Relaxed crystal structures

CaIn2S4 (R-3m), relaxed in r2SCAN:
{"group": "R-3m", "cell": {"a": 4.034, "c": 39.041}, "sites": [["Ca", "3a", 0, 0, 0], ["In", "6c", 0, 0, 0.2338], ["S", "6c", 0, 0, 0.2946], ["S", "6c", 0, 0, 0.1261]]}

BaGa2Se4 (P4/nbm), relaxed in r2SCAN:
{"group": "P4/nbm", "origin": 2, "cell": {"a": 8.073, "c": 6.283}, "sites": [["Ba", "2a", 0.25, 0.25, 0], ["Ga", "2c", 0.75, 0.25, 0], ["Ga", "2d", 0.75, 0.25, 0.5], ["Se", "8m", -0.0883, 0.0883, 0.2499]]}

BaIn2Se4 (P4/nbm), relaxed in r2SCAN:
{"group": "P4/nbm", "origin": 2, "cell": {"a": 8.13, "c": 6.771}, "sites": [["Ba", "2a", 0.25, 0.25, 0], ["In", "2c", 0.75, 0.25, 0], ["In", "2d", 0.75, 0.25, 0.5], ["Se", "8m", -0.0769, 0.0769, 0.2476]]}
